Relaxed structures: AgBiSiSe4

The Ag and Bi atoms of AgBiSiSe4 were arranged in different patterns on the sites that they share. All patterns used one cell of 21 atoms with 6 of these sites, and the atoms and the lattice relaxed.

AgBiSiSe4 (C2), I-4 order, relaxed in PBEsol (VASP):
{"group": "C2", "cell": {"a": 8.092, "b": 11.3, "c": 5.72, "beta": 134.96}, "sites": [["Ag", "2a", 0, 0.0002, 0], ["Bi", "2b", 0, 0.2498, 0.5], ["Se", "4c", 0.1733, 0.621, 0.4455], ["Se", "4c", 0.2278, 0.879, 0.901], ["Si", "2a", 0, 0.4999, 0]]}

AgBiSiSe4 (C2), I-4 order, relaxed in r2SCAN (VASP):
{"group": "C2", "cell": {"a": 8.256, "b": 11.444, "c": 5.837, "beta": 134.99}, "sites": [["Ag", "2a", 0, 0.9999, 0], ["Bi", "2b", 0, 0.7501, 0.5], ["Se", "4c", 0.1777, 0.3813, 0.9173], ["Se", "4c", 0.2395, 0.1187, 0.5618], ["Si", "2a", 0, 0.5, 0]]}

AgBiSiSe4 (P1), relaxed in r2SCAN (VASP):
21
Lattice="-3.3427 3.2209 -4.9726 3.1855 -3.4067 -5.0109 -5.6101 -12.3155 -0.2764" pbc="T T T"
Se -1.812 -4.158 -9.147
Se -4.5 -8.195 -8.797
Ag -3.373 -5.983 -7.967
Se -4.391 -11.622 -6.784
Se -1.26 -7.273 -6.666
Se 1.235 -4.539 -6.523
Se -1.261 -2.143 -6.346
Se -7.012 -7.572 -6.17
Se -4.759 -4.621 -6.103
Ag -1.066 -9.747 -5.825
Ag -2.817 -15.17 -5.36
Si 0.069 -6.056 -5.269
Si -0.1 -0.587 -5.151
Si -6.08 -6.001 -4.769
Se -1.652 0.96 -4.492
Bi -3.123 -3.269 -4.297
Se -4.295 -13.634 -3.783
Se -1.249 -5.214 -3.572
Se -4.474 -7.149 -3.54
Bi -5.574 -9.59 -2.976
Bi 0.082 -3.153 -1.699

AgBiSiSe4 (C2), C2 order, unstable to distortion according to a learned potential, relaxed in r2SCAN (VASP):
{"group": "C2", "cell": {"a": 9.283, "b": 11.592, "c": 11.458, "beta": 104.68}, "sites": [["Ag", "2a", 0, 0.0579, 0], ["Ag", "4c", 0.1769, 0.2224, 0.8769], ["Bi", "2b", 0, 0.608, 0.5], ["Bi", "4c", 0.209, 0.4277, 0.2727], ["Se", "4c", 0.0018, 0.8657, 0.3131], ["Se", "4c", 0.0799, 0.6342, 0.1641], ["Se", "4c", 0.1011, 0.1613, 0.207], ["Se", "4c", 0.1259, 0.4352, 0.6552], ["Se", "4c", 0.1974, 0.1072, 0.5353], ["Se", "4c", 0.2113, 0.4094, 0.0143], ["Si", "2a", 0, 0.5179, 0], ["Si", "4c", 0.1529, 0.02, 0.3497]]}
